Relaxed surfaces of Lu2Ge2O7 (Fd-3m)

Miller indices refer to the conventional cell with roughly a = 9.8 Å. A slab's termination, or an adsorbate's site, needn't be the most stable one. Unless it was free, the lattice is the bulk crystal's, which may come from another functional.

A (211) slab (24 Ge, 24 Lu and 84 O atoms), relaxed in r2SCAN:
132
Lattice="6.9404 0 0 0 17.0003 0 0 0 27.261" pbc="T T F"
O 6.852 12.57 7.096
O 3.162 8.468 7.483
O 0.744 9.535 7.482
O 5.516 1.207 7.844
Lu 6.805 2.978 7.786
O 0.39 4.981 7.808
Ge 6.855 11.017 7.823
O 5.176 15.106 8.116
O 5.268 10.456 8.304
O 1.541 2 8.456
Lu 4.986 8.307 8.512
O 1.751 14.909 8.502
Ge 1.821 8.522 8.581
Ge 5.289 16.733 8.712
Lu 6.879 13.848 8.796
Lu 1.756 16.946 8.928
O 5.156 6.064 9.032
O 0.372 7.495 9.101
Ge 0.057 5.694 9.403
O 0.342 11.673 9.484
O 3.168 11.877 9.474
Lu 3.353 14.018 9.621
O 3.104 7.418 9.706
O 3.807 16.77 9.707
O 6.566 3.639 9.808
O 6.708 16.625 9.796
O 3.894 3.815 9.889
Ge 3.602 5.672 9.88
O 1.807 5.146 10.163
O 1.816 9.469 10.181
Lu 1.905 2.873 10.443
Lu 5.078 11.274 10.398
O 5.325 13.456 10.41
O 5.232 9.077 10.566
Ge 1.813 11.356 10.624
Ge 5.248 2.93 10.823
O 1.806 0.466 11.041
O 1.744 13.194 11.017
O 6.694 6.063 11.345
O 3.865 1.86 11.395
O 6.601 1.815 11.455
O 3.839 6.036 11.615
Ge 3.55 16.99 11.646
Lu 3.498 8.547 11.681
Lu 0.039 8.616 11.711
O 3.199 15.156 11.679
Ge 0.053 16.977 11.675
O 3.213 10.832 11.822
O 0.477 10.816 11.863
O 0.394 15.209 11.946
O 5.255 16.552 12.203
O 5.31 3.819 12.367
O 1.803 3.517 12.545
Lu 5.405 14.092 12.478
Lu 1.705 5.683 12.583
Ge 1.801 14.161 12.579
Ge 5.318 5.717 12.681
O 1.764 7.803 12.714
O 5.353 7.532 13.022
O 5.3 11.772 12.961
O 3.253 0.42 13.441
O 0.433 0.492 13.404
O 0.412 13.192 13.423
O 3.214 13.194 13.385
Lu 0.077 2.737 13.571
Ge 0.096 11.326 13.632
Ge 3.566 11.341 13.629
Lu 3.547 2.93 13.69
O 6.723 5.247 13.82
O 3.882 9.475 13.838
O 3.903 5.175 13.857
O 6.684 9.473 13.876
O 1.883 15.135 14.239
O 1.83 10.896 14.3
O 5.234 14.864 14.547
Ge 1.848 16.95 14.58
O 5.273 2.15 14.716
Ge 5.271 8.506 14.682
Lu 5.175 16.984 14.678
Lu 1.935 8.575 14.783
O 1.839 1.848 14.894
O 1.785 6.115 15.058
O 3.864 7.459 15.315
O 6.683 11.835 15.439
O 3.948 11.852 15.398
Ge 0.079 5.677 15.615
Ge 3.524 5.69 15.586
O 6.669 7.511 15.582
Lu 0.028 14.12 15.58
Lu 3.509 14.051 15.55
O 0.369 16.631 15.646
O 3.131 3.852 15.806
O 0.395 3.807 15.866
O 3.224 16.605 15.916
O 5.277 5.2 16.22
O 5.214 9.473 16.244
Ge 1.778 2.736 16.438
Ge 5.283 11.311 16.637
O 1.761 13.59 16.695
Lu 5.375 2.794 16.818
O 1.855 9.211 16.851
Lu 1.608 11.393 16.863
O 5.277 0.521 17.098
O 5.286 13.198 17.08
O 0.424 1.852 17.372
Ge 0.132 16.995 17.381
O 3.096 2.028 17.453
O 3.238 6.042 17.465
O 0.337 5.897 17.554
Lu 6.823 8.649 17.64
O 6.574 15.249 17.555
O 6.638 10.79 17.787
O 3.812 10.995 17.777
Ge 3.527 16.973 17.858
O 3.842 15.172 18.16
O 1.686 16.603 18.229
Lu 5.226 5.721 18.333
Ge 1.819 5.934 18.549
Lu 3.409 8.819 18.465
Ge 5.291 14.145 18.68
Lu 1.516 14.36 18.749
O 5.011 3.666 18.805
O 5.222 7.758 18.759
O 1.798 12.211 18.957
O 1.706 7.561 19.145
O 2.046 4.46 19.417
Ge 3.385 11.65 19.438
O 3.86 0.686 19.453
Lu 3.335 2.689 19.475
O 4.214 13.132 19.779
O 6.633 14.199 19.778
O 3.382 10.097 20.165

A (331) slab (20 Ge, 20 Lu and 70 O atoms), relaxed in r2SCAN with the first 44 atoms held:
110
Lattice="6.9404 0 0 3.4702 15.1262 0 0 0 26.3573" pbc="T T F"
O 1.735 6.32 11.208
Ge 3.47 5.573 11.384
Ge 6.94 5.573 11.384
Lu 5.205 13.136 11.384
Ge 8.675 13.136 11.384
O 5.205 4.826 11.561
O 3.145 12.016 11.982
O 7.265 12.016 11.982
O 1.735 2.437 12.123
O 5.205 1.99 12.229
Lu 3.47 0.796 12.51
Lu 6.94 0.796 12.51
O 3.795 7.091 12.476
O 6.616 7.091 12.476
Ge 5.205 8.359 12.51
Lu 8.675 8.359 12.51
O 3.795 9.628 12.545
O 6.616 9.628 12.545
O 5.205 14.728 12.792
O 8.675 14.281 12.897
O 3.145 4.702 13.039
O 7.265 4.702 13.039
O 5.205 11.893 13.46
Ge 1.735 3.583 13.636
Lu 5.205 3.583 13.636
Ge 3.47 11.146 13.636
Ge 6.94 11.146 13.636
O 8.675 10.398 13.812
O 3.145 2.463 14.234
O 7.265 2.463 14.234
O 5.205 8.01 14.375
O 1.735 7.563 14.481
O 3.145 12.663 14.727
O 7.265 12.663 14.727
O 3.795 0.075 14.797
O 6.616 0.075 14.797
Lu 3.47 6.369 14.762
Lu 6.94 6.369 14.762
Lu 5.205 13.932 14.762
Ge 8.675 13.932 14.762
O 5.205 5.175 15.044
O 1.735 4.728 15.149
O 3.795 10.275 15.29
O 6.616 10.275 15.29
O 1.735 6.002 7.662
O 5.205 6.295 7.666
O 3.216 11.408 7.86
O 7.195 11.408 7.86
Lu 5.205 12.579 7.955
O 7.279 13.852 7.968
O 10.072 13.852 7.968
Ge 8.675 12.448 8.113
O 5.205 3.622 8.218
Lu 3.473 4.88 8.186
Lu 6.937 4.88 8.186
O 1.735 3.311 8.351
O 3.703 8.62 8.569
O 6.708 8.62 8.569
Ge 5.205 7.59 8.999
O 5.205 0.757 9.084
Lu 1.735 7.562 9.057
O 5.205 14.495 9.19
Ge 7.028 15.094 9.242
Ge 10.323 15.094 9.242
O 3.797 6.415 9.774
O 6.614 6.415 9.774
O 5.205 11.664 9.831
O 8.675 12.08 9.883
Lu 3.499 10.28 9.954
Lu 6.911 10.28 9.954
O 3.123 1.522 10.132
O 7.287 1.522 10.132
Ge 1.735 2.833 10.117
Lu 5.205 2.783 10.116
O 3.17 4.03 10.345
O 7.24 4.03 10.345
O 8.675 9.215 10.53
O 5.205 8.734 10.627
O 7.239 14.261 10.84
O 10.112 14.261 10.84
O 5.205 2.36 15.751
Lu 8.675 9.355 15.775
Ge 3.479 1.536 15.926
Ge 6.931 1.536 15.926
Ge 5.205 9.301 15.936
O 1.735 0.854 16.12
O 3.688 8.048 16.543
O 6.722 8.048 16.543
O 8.675 13.492 16.55
O 5.205 13.211 16.751
Ge 1.735 4.251 16.851
O 3.141 3.128 16.985
O 7.27 3.128 16.985
Lu 5.205 4.147 16.969
Lu 3.459 11.933 17.081
Lu 6.952 11.933 17.081
O 3.18 5.514 17.225
O 7.231 5.514 17.225
O 8.675 10.734 17.33
O 5.205 10.425 17.406
O 3.841 0.664 17.533
O 6.57 0.664 17.533
Ge 3.448 7.114 18.048
Ge 6.963 7.114 18.048
Ge 8.675 14.522 18.007
Lu 5.205 14.771 18.074
O 5.205 6.769 18.628
O 1.735 7.473 18.653
O 3.227 13.598 18.672
O 7.183 13.598 18.672

A (111) slab (32 Ge, 32 Lu and 112 O atoms), relaxed in r2SCAN with the first 76 atoms held:
176
Lattice="13.8807 0 0 -6.9404 12.021 0 0 0 26.5736" pbc="T T F"
Ge 0 0 11.427
Ge 3.47 0 11.427
Ge 6.94 0 11.427
Ge 10.411 0 11.427
Ge -1.735 3.005 11.427
Lu 1.735 3.005 11.427
Ge 5.205 3.005 11.427
Lu 8.675 3.005 11.427
Ge -3.47 6.011 11.427
Ge 0 6.011 11.427
Ge 3.47 6.011 11.427
Ge 6.94 6.011 11.427
Ge -5.205 9.016 11.427
Lu -1.735 9.016 11.427
Ge 1.735 9.016 11.427
Lu 5.205 9.016 11.427
O -0.325 1.816 11.87
O 3.795 1.816 11.87
O 6.616 1.816 11.87
O 10.735 1.816 11.87
O 1.735 5.384 11.87
O 8.675 5.384 11.87
O -3.795 7.827 11.87
O 0.325 7.827 11.87
O 3.145 7.827 11.87
O 7.265 7.827 11.87
O -1.735 11.394 11.87
O 5.205 11.394 11.87
O -1.735 3.38 13.287
O 5.205 3.38 13.287
O -3.145 5.823 13.287
O -0.325 5.823 13.287
O 3.795 5.823 13.287
O 6.616 5.823 13.287
O -5.205 9.391 13.287
O 1.735 9.391 13.287
O -6.616 11.834 13.287
O -3.795 11.834 13.287
O 0.325 11.834 13.287
O 3.145 11.834 13.287
O 1.735 3.005 13.552
O 8.675 3.005 13.552
O -1.735 9.016 13.552
O 5.205 9.016 13.552
Lu 0 2.004 14.26
Lu 3.47 2.004 14.26
Lu 6.94 2.004 14.26
Lu 10.411 2.004 14.26
Ge -1.735 5.009 14.26
Lu 1.735 5.009 14.26
Ge 5.205 5.009 14.26
Lu 8.675 5.009 14.26
Lu -3.47 8.014 14.26
Lu 0 8.014 14.26
Lu 3.47 8.014 14.26
Lu 6.94 8.014 14.26
Ge -5.205 11.019 14.26
Lu -1.735 11.019 14.26
Ge 1.735 11.019 14.26
Lu 5.205 11.019 14.26
O 5.205 1.002 14.969
O 12.146 1.002 14.969
O 1.735 7.012 14.969
O 8.675 7.012 14.969
O 1.735 0.627 15.234
O 8.675 0.627 15.234
O -0.325 4.195 15.234
O 3.795 4.195 15.234
O 6.616 4.195 15.234
O 10.735 4.195 15.234
O -1.735 6.637 15.234
O 5.205 6.637 15.234
O -3.795 10.205 15.234
O 0.325 10.205 15.234
O 3.145 10.205 15.234
O 7.265 10.205 15.234
O -0.236 1.87 7.71
O 10.646 1.87 7.71
O 1.733 5.28 7.71
O 8.678 5.28 7.71
O -3.704 7.876 7.71
O 0.233 7.876 7.71
O 3.24 7.881 7.687
O 7.171 7.881 7.687
O 5.205 11.285 7.687
O -1.735 5.009 7.884
O 5.205 5.016 7.863
O -5.212 11.016 7.863
O 1.741 11.016 7.863
Ge 12.146 1.019 8.422
Ge 1.72 7.004 8.422
Ge 8.69 7.004 8.422
Lu 5.205 7.062 8.464
Lu 3.513 9.993 8.464
Lu 6.898 9.993 8.464
Lu -0.015 4.016 8.564
Lu 10.425 4.016 8.564
Lu -1.735 6.995 8.564
Lu 1.444 0.895 8.703
Lu 8.967 0.895 8.703
Ge 5.205 1.002 8.662
Lu 3.417 4.313 8.703
Lu 6.993 4.313 8.703
Lu -3.708 9.819 8.703
Lu 0.238 9.819 8.703
O 1.857 2.935 9.297
O 8.553 2.935 9.297
O -1.735 9.157 9.297
O 5.205 9.016 9.355
O 3.785 0.182 9.555
O 6.625 0.182 9.555
O 10.756 0.171 9.63
O 13.535 0.171 9.63
O 5.205 2.641 9.555
O 12.146 2.642 9.623
O 0.315 6.192 9.623
O 3.15 6.224 9.63
O 7.261 6.224 9.63
O 10.096 6.192 9.623
O 1.76 8.631 9.63
O 8.651 8.631 9.63
O 1.741 0.633 11.054
O 8.67 0.633 11.054
O -0.304 4.182 11.072
O 3.792 4.186 11.054
O 6.618 4.186 11.054
O 10.714 4.182 11.072
O 5.205 6.62 11.067
O -1.735 6.662 11.072
O -3.786 10.207 11.054
O 0.316 10.207 11.054
O 3.13 10.214 11.067
O 7.28 10.214 11.067
O 3.725 8.161 16.576
O 6.686 8.161 16.576
O 5.205 10.726 16.576
O 0.345 2.244 16.865
O 3.12 2.206 16.936
O 7.29 2.206 16.936
O 10.065 2.244 16.865
O 1.699 4.589 16.865
O 8.711 4.589 16.865
O -3.089 8.193 16.865
O -0.381 8.193 16.865
O -1.735 10.615 16.936
Ge 1.714 0.912 17.005
Ge 8.697 0.912 17.005
Ge -0.09 4.059 17.008
Ge 3.537 4.07 17.005
Ge 6.873 4.07 17.005
Ge 10.501 4.059 17.008
Ge -1.735 6.908 17.008
Ge -3.559 10.044 17.005
Ge 0.088 10.044 17.005
Lu 12.146 0.855 17.171
Lu 5.205 1.002 17.181
Lu 1.862 7.086 17.171
Ge 5.205 7.055 17.17
Lu 8.548 7.086 17.171
Ge 3.507 9.996 17.17
Ge 6.904 9.996 17.17
O 5.205 3.35 17.528
O 3.732 5.764 17.533
O 6.679 5.764 17.533
O -5.123 9.366 17.533
O 1.653 9.366 17.533
O -3.769 11.849 17.528
O 0.299 11.849 17.528
O -6.596 11.917 17.533
O 3.126 11.917 17.533
O -1.735 3.397 17.58
O -3.131 5.814 17.58
O -0.34 5.814 17.58
O 5.205 7.568 18.835
O 3.952 9.74 18.835
O 6.459 9.74 18.835
